Relaxed structures from a DFT study of Ca on Ga's site at the I2 stacking fault on (0001) in GaN (P63mc)

They can include metastable forms and reference structures, such as a clean host or a free molecule. Learned potentials proposed many of the starting structures, and made any amorphous part.

A guest at one site (CaGa119N120, charge -1), relaxed in r2SCAN:
240
Lattice="9.551 -5.5143 0 0 11.0286 0 -1.5918 -0.9191 25.9299" pbc="T T T"
Ga 3.184 0.002 0.002
Ga 1.594 2.755 0.002
Ga 4.773 2.755 0.002
N 4.775 -2.762 1.933
N 7.956 -2.755 1.933
N -0.004 -0.003 1.929
N 3.184 0.002 1.948
N 6.372 -0.003 1.929
N 1.594 2.755 1.948
N 4.773 2.755 1.948
N 7.963 2.759 1.933
N -0.004 5.515 1.933
N 3.184 5.519 1.929
N 6.372 5.515 1.933
N 1.593 8.266 1.933
Ga 6.368 -3.677 2.587
Ga 1.584 -0.924 2.578
Ga 4.783 -0.924 2.578
Ga 7.96 -0.92 2.591
Ga -0.008 1.833 2.578
Ga 3.184 1.838 2.622
Ga 6.375 1.833 2.578
Ga 1.592 4.604 2.578
Ga 4.776 4.603 2.578
Ga 7.959 4.594 2.591
Ga 0 7.352 2.587
Ga 3.184 7.353 2.591
N 6.368 -3.677 4.527
N 1.572 -0.934 4.51
N 4.796 -0.934 4.51
N 7.962 -0.921 4.535
N -0.022 1.827 4.51
N 6.39 1.827 4.51
N 1.59 4.619 4.51
N 4.778 4.619 4.51
N 7.957 4.593 4.535
N 0 7.352 4.527
N 3.184 7.355 4.535
N 3.184 1.837 4.582
Ga 4.779 -2.762 5.187
Ga 7.954 -2.759 5.187
Ga 3.184 -0.053 5.165
Ga 0.002 0 5.181
Ga 6.366 0 5.182
Ga 1.547 2.783 5.165
Ga 4.821 2.783 5.165
Ga 7.965 2.756 5.187
Ga -0.002 5.519 5.187
Ga 3.184 5.512 5.182
Ga 6.37 5.519 5.187
Ga 1.589 8.266 5.187
N 3.184 -0.27 7.04
N 1.359 2.891 7.04
N 5.009 2.891 7.041
N 4.789 -2.808 7.133
N 7.91 -2.744 7.133
N 0.012 0.006 7.134
N 6.357 0.006 7.134
N 8.009 2.77 7.133
N -0.036 5.55 7.133
N 3.184 5.501 7.134
N 6.404 5.55 7.133
N 1.579 8.221 7.133
Ca 3.184 1.838 7.722
Ga 6.368 -3.677 7.788
Ga 1.593 -0.969 7.764
Ga 4.776 -0.969 7.764
Ga 7.95 -0.914 7.768
Ga -0.042 1.862 7.764
Ga 6.41 1.862 7.764
Ga 1.549 4.619 7.764
Ga 4.819 4.619 7.764
Ga 7.97 4.6 7.768
Ga 3.184 7.34 7.768
Ga 0 7.352 7.788
N 6.368 -3.677 9.745
N 1.594 -0.926 9.733
N 4.774 -0.926 9.733
N 7.957 -0.918 9.73
N -0.004 1.842 9.733
N 6.372 1.842 9.733
N 1.586 4.596 9.733
N 4.783 4.596 9.733
N 7.963 4.596 9.73
N 3.184 7.348 9.73
N 0.001 7.352 9.745
N 3.184 1.837 9.961
Ga 4.773 -2.76 10.369
Ga 7.959 -2.754 10.369
Ga 0.007 0.003 10.357
Ga 3.184 -0.002 10.405
Ga 6.361 0.003 10.357
Ga 1.591 2.757 10.405
Ga 4.777 2.757 10.405
Ga 7.96 2.76 10.369
Ga -0.003 5.512 10.369
Ga 3.184 5.506 10.357
Ga 6.371 5.512 10.369
Ga 1.595 8.269 10.369
N 4.774 -2.764 12.331
N 7.955 -2.753 12.331
N 0.005 0.002 12.324
N 6.363 0.002 12.324
N 7.964 2.762 12.331
N -0.006 5.515 12.331
N 3.184 5.509 12.324
N 6.374 5.515 12.331
N 1.594 8.264 12.331
N 3.184 -0.026 12.372
N 1.57 2.769 12.372
N 4.798 2.769 12.372
Ga 7.965 -4.592 12.96
Ga 3.184 -1.853 12.981
Ga 6.362 -1.836 12.96
Ga 1.596 0.92 12.969
Ga 4.772 0.92 12.969
Ga 7.954 0.922 12.96
Ga -0.012 3.683 12.981
Ga 3.184 3.671 12.969
Ga 6.38 3.683 12.981
Ga 1.592 6.426 12.96
Ga 4.777 6.426 12.96
Ga 0.006 9.193 12.96
N 7.962 -4.594 14.921
N 3.184 -1.848 14.938
N 6.365 -1.838 14.921
N 1.591 0.918 14.932
N 4.777 0.918 14.932
N 7.957 0.92 14.922
N -0.008 3.68 14.938
N 3.184 3.677 14.932
N 6.376 3.68 14.938
N 1.592 6.43 14.921
N 4.776 6.43 14.922
N 0.003 9.191 14.921
Ga 6.368 -3.677 15.556
Ga 1.594 -0.921 15.562
Ga 4.774 -0.921 15.562
Ga 7.953 -0.916 15.563
Ga 0 1.839 15.562
Ga 3.184 1.837 15.562
Ga 6.368 1.839 15.562
Ga 1.59 4.593 15.562
Ga 4.777 4.593 15.562
Ga 7.966 4.598 15.563
Ga 3.184 7.344 15.563
Ga 0 7.352 15.556
N 6.368 -3.677 17.512
N 1.592 -0.92 17.517
N 4.775 -0.92 17.517
N 7.957 -0.918 17.517
N 0 1.838 17.517
N 3.184 1.837 17.517
N 6.368 1.838 17.517
N 1.591 4.595 17.517
N 4.776 4.595 17.517
N 7.962 4.596 17.517
N 3.184 7.348 17.517
N 0 7.352 17.512
Ga 3.184 -1.84 18.15
Ga -0.001 3.676 18.15
Ga 6.369 3.676 18.15
Ga 7.96 -4.595 18.151
Ga 6.366 -1.839 18.151
Ga 1.592 0.918 18.151
Ga 4.776 0.918 18.15
Ga 7.959 0.92 18.151
Ga 3.184 3.676 18.15
Ga 1.591 6.432 18.151
Ga 4.777 6.432 18.151
Ga 0.001 9.189 18.151
N 7.959 -4.596 20.102
N 3.184 -1.839 20.101
N 6.367 -1.839 20.103
N 1.592 0.918 20.102
N 4.775 0.918 20.102
N 7.96 0.919 20.102
N 0 3.675 20.101
N 3.184 3.675 20.102
N 6.368 3.676 20.102
N 1.592 6.433 20.103
N 4.776 6.433 20.102
N 0.001 9.19 20.102
Ga 6.368 -3.677 20.741
Ga 1.592 -0.92 20.741
Ga 4.775 -0.92 20.741
Ga 7.96 -0.92 20.74
Ga 0 1.838 20.741
Ga 3.184 1.837 20.741
Ga 6.367 1.837 20.74
Ga 1.592 4.594 20.741
Ga 4.775 4.594 20.74
Ga 7.96 4.595 20.741
Ga 0 7.352 20.741
Ga 3.184 7.352 20.74
N 6.368 -3.678 22.689
N 1.592 -0.919 22.69
N 4.775 -0.919 22.69
N 7.96 -0.92 22.688
N 0.001 1.837 22.69
N 3.183 1.837 22.69
N 6.367 1.837 22.688
N 1.592 4.594 22.69
N 4.775 4.594 22.688
N 7.96 4.595 22.69
N 0 7.353 22.689
N 3.184 7.352 22.688
Ga 7.96 -4.595 23.333
Ga 3.183 -1.838 23.333
Ga 6.368 -1.839 23.329
Ga 1.592 0.918 23.334
Ga 4.775 0.919 23.333
Ga 7.959 0.918 23.33
Ga 0 3.674 23.333
Ga 3.184 3.674 23.333
Ga 6.367 3.675 23.329
Ga 1.592 6.433 23.329
Ga 4.776 6.433 23.33
Ga 0.001 9.19 23.333
N 7.961 -4.595 25.279
N 3.182 -1.838 25.279
N 6.368 -1.839 25.272
N 1.592 0.918 25.28
N 4.774 0.92 25.279
N 7.959 0.918 25.274
N 0 3.674 25.279
N 3.184 3.674 25.279
N 6.367 3.675 25.272
N 1.592 6.433 25.273
N 4.776 6.433 25.274
N 0.002 9.19 25.279
Ga 6.366 -3.675 25.921
Ga 4.777 -0.921 25.92
Ga 7.957 -0.919 25.921
Ga 6.369 1.839 25.921
Ga 1.592 4.596 25.92
Ga 4.778 4.595 25.921
Ga 7.958 4.594 25.92
Ga 0.001 7.35 25.921
Ga 3.183 7.35 25.921

A guest at one site (CaGa119N120, charge -1), relaxed in r2SCAN:
240
Lattice="9.551 -5.5143 0 0 11.0286 0 -1.5918 -0.9191 25.9299" pbc="T T T"
Ga 7.958 -2.755 0.001
Ga 3.183 -0.006 0.037
Ga 9.549 0 0.001
Ga 1.586 2.761 0.037
Ga 4.781 2.761 0.037
Ga 7.959 2.759 0.001
Ga 6.369 5.514 0.001
Ga 1.593 8.27 0.001
Ga 4.774 8.27 0.001
N 4.775 -2.761 1.961
N 7.955 -2.755 1.961
N 0.001 0.001 1.958
N 3.183 -0.027 1.999
N 6.365 0.001 1.958
N 1.568 2.771 1.999
N 4.798 2.771 1.999
N 7.962 2.759 1.961
N -0.004 5.517 1.961
N 3.183 5.512 1.958
N 6.37 5.517 1.961
N 1.591 8.268 1.961
Ga 6.367 -3.676 2.591
Ga 1.587 -0.925 2.603
Ga 4.78 -0.925 2.603
Ga 7.957 -0.918 2.591
Ga -0.009 1.838 2.603
Ga 3.183 1.838 2.563
Ga 6.375 1.838 2.603
Ga 1.588 4.603 2.603
Ga 4.779 4.603 2.603
Ga 7.961 4.597 2.591
Ga 0 7.353 2.591
Ga 3.183 7.35 2.591
N 6.367 -3.676 4.55
N 7.96 -0.919 4.55
N 3.183 1.838 4.541
N 7.958 4.595 4.55
N 0 7.353 4.55
N 3.183 7.354 4.55
N 1.586 -0.922 4.559
N 4.78 -0.922 4.559
N -0.006 1.835 4.559
N 6.372 1.835 4.559
N 1.592 4.601 4.559
N 4.775 4.601 4.559
Ga 4.775 -2.759 5.186
Ga 7.957 -2.756 5.186
Ga -0.003 -0.001 5.189
Ga 3.183 0.003 5.176
Ga 6.369 -0.001 5.189
Ga 1.594 2.756 5.176
Ga 4.773 2.756 5.176
Ga 7.96 2.758 5.186
Ga -0.002 5.516 5.186
Ga 3.183 5.517 5.189
Ga 6.368 5.516 5.186
Ga 1.591 8.27 5.186
N 4.775 -2.758 7.14
N 7.958 -2.756 7.14
N -0.001 0 7.142
N 3.183 0 7.135
N 6.368 0 7.142
N 1.591 2.757 7.135
N 4.775 2.757 7.135
N 7.96 2.758 7.14
N -0.002 5.515 7.14
N 3.183 5.515 7.142
N 6.368 5.515 7.14
N 1.592 8.27 7.14
Ga 6.367 -3.676 7.776
Ga 1.593 -0.919 7.773
Ga 4.774 -0.919 7.772
Ga 7.959 -0.919 7.777
Ga 0 1.839 7.773
Ga 3.183 1.838 7.77
Ga 6.366 1.839 7.772
Ga 1.591 4.594 7.772
Ga 4.776 4.594 7.772
Ga 7.959 4.596 7.777
Ga 0 7.352 7.776
Ga 3.183 7.352 7.777
N 6.367 -3.676 9.727
N 1.592 -0.919 9.726
N 4.774 -0.919 9.725
N 7.959 -0.919 9.728
N 0 1.838 9.726
N 3.183 1.838 9.724
N 6.367 1.839 9.725
N 1.591 4.595 9.725
N 4.776 4.595 9.725
N 7.959 4.596 9.728
N 0 7.352 9.727
N 3.183 7.352 9.728
Ga 4.774 -2.756 10.363
Ga 7.959 -2.757 10.363
Ga 0 0.001 10.364
Ga 3.183 0.001 10.363
Ga 6.366 0.001 10.362
Ga 1.592 2.757 10.363
Ga 4.775 2.757 10.362
Ga 7.959 2.757 10.363
Ga 0 5.514 10.363
Ga 3.183 5.513 10.362
Ga 6.367 5.515 10.363
Ga 1.591 8.272 10.363
N 4.774 -2.756 12.314
N 7.959 -2.757 12.314
N 0 0.001 12.315
N 3.183 0.001 12.315
N 6.366 0.001 12.313
N 1.592 2.757 12.315
N 4.775 2.757 12.313
N 7.96 2.758 12.314
N 0 5.513 12.314
N 3.184 5.513 12.313
N 6.368 5.515 12.314
N 1.591 8.272 12.314
Ga 7.96 -4.594 12.959
Ga 3.182 -1.837 12.959
Ga 6.367 -1.838 12.955
Ga 1.591 0.919 12.96
Ga 4.774 0.92 12.959
Ga 7.959 0.919 12.956
Ga -0.001 3.675 12.959
Ga 3.184 3.675 12.959
Ga 6.367 3.676 12.955
Ga 1.592 6.433 12.955
Ga 4.775 6.434 12.956
Ga 0.001 9.191 12.959
N 7.96 -4.594 14.907
N 3.181 -1.837 14.907
N 6.367 -1.838 14.9
N 1.591 0.919 14.908
N 4.774 0.921 14.906
N 7.959 0.919 14.902
N -0.001 3.675 14.907
N 3.184 3.675 14.906
N 6.367 3.676 14.9
N 1.591 6.434 14.9
N 4.775 6.434 14.902
N 0.001 9.191 14.907
Ga 4.777 -0.92 15.55
Ga 1.591 4.597 15.55
Ga 7.957 4.594 15.55
Ga 6.366 -3.675 15.551
Ga 1.591 -0.916 15.562
Ga 7.957 -0.919 15.551
Ga 0.002 1.837 15.562
Ga 3.181 1.837 15.561
Ga 6.368 1.84 15.551
Ga 4.777 4.596 15.551
Ga 0 7.351 15.551
Ga 3.182 7.351 15.551
N 6.363 -3.673 17.493
N 1.591 -0.916 17.508
N 4.779 -0.921 17.489
N 7.955 -0.917 17.493
N 0.002 1.837 17.508
N 3.181 1.837 17.508
N 6.37 1.841 17.493
N 1.591 4.6 17.489
N 4.779 4.597 17.493
N 7.954 4.593 17.489
N 0 7.348 17.493
N 3.182 7.348 17.493
Ga 7.951 -4.599 18.138
Ga 3.19 -1.842 18.138
Ga 4.783 0.915 18.138
Ga 7.959 0.919 18.147
Ga -0.001 3.685 18.138
Ga 3.183 3.685 18.138
Ga 4.775 6.434 18.147
Ga -0.008 9.186 18.138
Ga 6.368 -1.838 18.15
Ga 1.591 0.919 18.181
Ga 6.366 3.676 18.15
Ga 1.591 6.434 18.15
N 7.937 -4.605 20.071
N 3.203 -1.851 20.071
N 6.37 -1.84 20.095
N 1.591 0.919 20.141
N 4.797 0.909 20.071
N 7.959 0.919 20.087
N -0.002 3.7 20.071
N 3.185 3.7 20.071
N 6.364 3.675 20.095
N 1.591 6.437 20.095
N 4.775 6.434 20.087
N -0.02 9.177 20.071
Ga 6.361 -3.677 20.746
Ga 1.591 -0.97 20.726
Ga 4.774 -0.918 20.741
Ga 7.957 -0.914 20.746
Ga 6.372 1.838 20.746
Ga -0.045 1.864 20.726
Ga 3.227 1.864 20.726
Ga 1.591 4.594 20.741
Ga 4.777 4.6 20.746
Ga 7.96 4.596 20.741
Ga -0.004 7.348 20.746
Ga 3.186 7.348 20.746
N 1.591 -1.185 22.602
N -0.231 1.971 22.602
N 3.413 1.971 22.602
N 6.318 -3.662 22.693
N 4.764 -0.913 22.695
N 7.922 -0.883 22.693
N 6.416 1.852 22.693
N 1.591 4.583 22.694
N 4.811 4.631 22.693
N 7.969 4.602 22.694
N -0.013 7.303 22.693
N 3.196 7.303 22.693
Ga 7.916 -4.571 23.324
Ga 3.183 -1.887 23.324
Ga 6.357 -1.832 23.329
Ca 1.591 0.919 23.296
Ga 4.817 0.944 23.324
Ga 7.959 0.919 23.347
Ga -0.043 3.701 23.324
Ga 3.225 3.701 23.324
Ga 6.377 3.682 23.329
Ga 1.591 6.422 23.329
Ga 4.775 6.434 23.347
Ga -0.001 9.142 23.324
N 7.954 -4.592 25.293
N 3.183 -1.844 25.293
N 6.365 -1.837 25.292
N 4.78 0.923 25.293
N 7.959 0.919 25.304
N -0.006 3.679 25.293
N 3.188 3.679 25.293
N 6.369 3.678 25.292
N 1.591 6.431 25.292
N 4.775 6.434 25.304
N 0 9.185 25.293
N 1.591 0.919 25.538
Ga -1.587 -0.916 25.922
Ga 4.77 -0.916 25.923
Ga 1.591 4.589 25.923

A guest at one site (CaGa119N120, charge -1), relaxed in r2SCAN:
240
Lattice="9.551 -5.5143 0 0 11.0286 0 -1.5918 -0.9191 25.9299" pbc="T T T"
Ga 6.368 0 0.009
Ga 3.184 5.514 0.009
N 4.778 -2.758 1.954
N 7.96 -2.751 1.955
N 3.189 -0.003 1.955
N 6.368 0 1.966
N 1.591 2.763 1.955
N 4.773 2.756 1.954
N 7.954 2.755 1.955
N 0 5.517 1.954
N 3.184 5.514 1.966
N 6.363 5.511 1.955
N 1.597 8.269 1.955
N 0 0 2.2
Ga 6.373 -3.679 2.585
Ga 1.598 -0.922 2.629
Ga 4.776 -0.921 2.593
Ga 7.961 -0.918 2.593
Ga 0 1.845 2.629
Ga 3.178 1.835 2.585
Ga 6.366 1.839 2.593
Ga 1.591 4.597 2.593
Ga 4.775 4.593 2.593
Ga 7.954 4.592 2.629
Ga 0 7.359 2.585
Ga 3.186 7.353 2.593
N 6.369 -3.677 4.55
N 3.182 1.837 4.55
N 0 7.355 4.55
N 1.615 -0.932 4.591
N 4.779 -0.921 4.552
N 7.959 -0.915 4.553
N 6.364 1.836 4.552
N 0 1.865 4.591
N 1.592 4.599 4.553
N 4.772 4.594 4.553
N 7.936 4.582 4.591
N 3.187 7.35 4.553
Ga 4.778 -2.758 5.183
Ga 7.955 -2.75 5.195
Ga 0 0 5.155
Ga 3.192 0.001 5.195
Ga 6.368 0 5.183
Ga 1.597 2.764 5.195
Ga 4.774 2.756 5.183
Ga 7.956 2.75 5.195
Ga 0 5.517 5.183
Ga 3.184 5.514 5.183
Ga 6.359 5.515 5.195
Ga 1.595 8.264 5.195
N 4.775 -2.757 7.142
N 0 0 7.132
N 6.368 0 7.142
N 4.777 2.758 7.142
N 0 5.513 7.142
N 3.184 5.514 7.142
N 7.954 -2.754 7.151
N 3.189 0.003 7.151
N 1.597 2.76 7.151
N 7.959 2.751 7.151
N 6.362 5.517 7.151
N 1.592 8.266 7.151
Ga 6.365 -3.675 7.781
Ga 1.59 -0.917 7.768
Ga 4.777 -0.92 7.778
Ga 7.959 -0.917 7.778
Ga 0 1.835 7.768
Ga 3.186 1.84 7.781
Ga 6.366 1.837 7.778
Ga 1.592 4.597 7.778
Ga 4.774 4.595 7.778
Ga 7.962 4.597 7.768
Ga 0 7.35 7.781
Ga 3.185 7.351 7.778
N 6.367 -3.676 9.734
N 1.592 -0.919 9.727
N 4.777 -0.92 9.733
N 7.96 -0.918 9.732
N 0 1.838 9.727
N 3.185 1.839 9.734
N 6.366 1.838 9.732
N 1.592 4.597 9.733
N 4.775 4.595 9.732
N 7.959 4.595 9.727
N 0 7.352 9.734
N 3.185 7.352 9.732
Ga 4.776 -2.757 10.367
Ga 7.961 -2.757 10.363
Ga 0 0 10.36
Ga 3.183 -0.001 10.363
Ga 6.368 0 10.366
Ga 1.591 2.757 10.363
Ga 4.776 2.757 10.367
Ga 7.959 2.758 10.363
Ga 0 5.515 10.367
Ga 3.184 5.515 10.366
Ga 6.368 5.513 10.363
Ga 1.592 8.273 10.363
N 4.775 -2.757 12.32
N 7.96 -2.757 12.318
N 0 0 12.316
N 3.184 0 12.318
N 6.368 0 12.32
N 1.592 2.757 12.318
N 4.776 2.758 12.32
N 7.959 2.758 12.318
N 0 5.514 12.32
N 3.184 5.515 12.32
N 6.368 5.514 12.318
N 1.592 8.272 12.318
Ga 7.96 -4.596 12.958
Ga 3.183 -1.837 12.958
Ga 6.368 -1.839 12.958
Ga 1.591 0.919 12.957
Ga 4.776 0.919 12.958
Ga 7.959 0.92 12.959
Ga 0 3.676 12.958
Ga 3.184 3.676 12.958
Ga 6.368 3.677 12.959
Ga 1.591 6.434 12.958
Ga 4.776 6.433 12.959
Ga 0 9.191 12.958
N 7.959 -4.596 14.909
N 3.183 -1.837 14.908
N 6.368 -1.839 14.908
N 1.591 0.919 14.908
N 4.776 0.919 14.908
N 7.959 0.92 14.91
N 0 3.675 14.908
N 3.184 3.677 14.908
N 6.368 3.677 14.91
N 1.591 6.434 14.908
N 4.777 6.433 14.91
N -0.001 9.191 14.909
Ga 6.369 -3.677 15.555
Ga 1.591 -0.92 15.555
Ga 4.776 -0.919 15.552
Ga 7.959 -0.919 15.551
Ga -0.001 1.838 15.555
Ga 3.184 1.838 15.551
Ga 6.367 1.839 15.555
Ga 1.592 4.595 15.552
Ga 4.776 4.594 15.555
Ga 7.959 4.595 15.556
Ga 0 7.354 15.555
Ga 3.184 7.353 15.551
N 6.369 -3.677 17.501
N 1.591 -0.92 17.501
N 4.776 -0.919 17.497
N 7.959 -0.919 17.495
N -0.002 1.838 17.501
N 3.184 1.838 17.495
N 6.367 1.84 17.501
N 1.592 4.595 17.497
N 4.777 4.594 17.501
N 7.959 4.595 17.502
N 0.001 7.354 17.501
N 3.184 7.353 17.495
Ga 3.185 -1.839 18.143
Ga 6.368 -1.836 18.143
Ga 1.594 0.92 18.142
Ga 4.774 0.919 18.143
Ga 7.959 0.917 18.142
Ga -0.001 3.678 18.143
Ga 3.182 3.675 18.143
Ga 1.594 6.433 18.143
Ga 4.774 6.434 18.142
Ga 7.959 -4.598 18.154
Ga 6.37 3.678 18.154
Ga -0.002 9.192 18.154
N 7.959 -4.598 20.1
N 3.187 -1.841 20.085
N 6.368 -1.834 20.085
N 1.596 0.922 20.081
N 4.772 0.918 20.085
N 7.959 0.914 20.081
N -0.001 3.681 20.085
N 3.18 3.673 20.085
N 6.37 3.678 20.1
N 1.596 6.432 20.085
N 4.771 6.436 20.081
N -0.002 9.192 20.1
Ga 6.36 -3.672 20.731
Ga 1.6 -0.915 20.731
Ga 4.776 -0.919 20.739
Ga 7.959 -0.92 20.742
Ga 0.007 1.843 20.731
Ga 3.185 1.839 20.742
Ga 6.367 1.83 20.73
Ga 1.592 4.595 20.739
Ga 4.768 4.599 20.731
Ga 0 7.344 20.731
Ga 3.183 7.353 20.742
Ga 7.959 4.595 20.773
N 6.348 -3.663 22.663
N 1.614 -0.909 22.663
N 4.776 -0.919 22.679
N 7.959 -0.922 22.687
N 3.187 1.84 22.687
N 6.366 1.814 22.663
N 0.02 1.852 22.663
N 1.592 4.595 22.679
N 4.754 4.606 22.663
N 7.959 4.595 22.733
N 0.002 7.329 22.663
N 3.181 7.354 22.687
Ga 7.959 -4.544 23.318
Ga 3.189 -1.837 23.339
Ga 6.364 -1.834 23.339
Ga 1.591 0.918 23.334
Ga 4.774 0.914 23.339
Ga 7.959 0.921 23.334
Ga 0.003 3.681 23.339
Ga 3.179 3.677 23.339
Ga 6.323 3.651 23.318
Ga 1.594 6.428 23.339
Ga 4.777 6.433 23.334
Ga 0.044 9.165 23.318
N 7.959 -4.329 25.195
N 6.137 3.543 25.195
N 0.231 9.058 25.195
N 3.233 -1.852 25.285
N 6.355 -1.789 25.285
N 1.581 0.913 25.287
N 4.739 0.883 25.285
N 7.959 0.931 25.287
N 0.013 3.726 25.285
N 3.135 3.663 25.285
N 1.628 6.398 25.285
N 4.786 6.427 25.287
Ga 3.194 -3.682 25.921
Ga 6.367 -3.627 25.916
Ga 1.634 -0.943 25.916
Ga 3.174 1.833 25.921
Ga 6.325 1.814 25.916
Ga 0 1.887 25.916
Ga -1.592 4.607 25.921
Ga 4.733 4.571 25.916
Ca 7.96 4.595 25.888
Ga 0.042 7.328 25.916
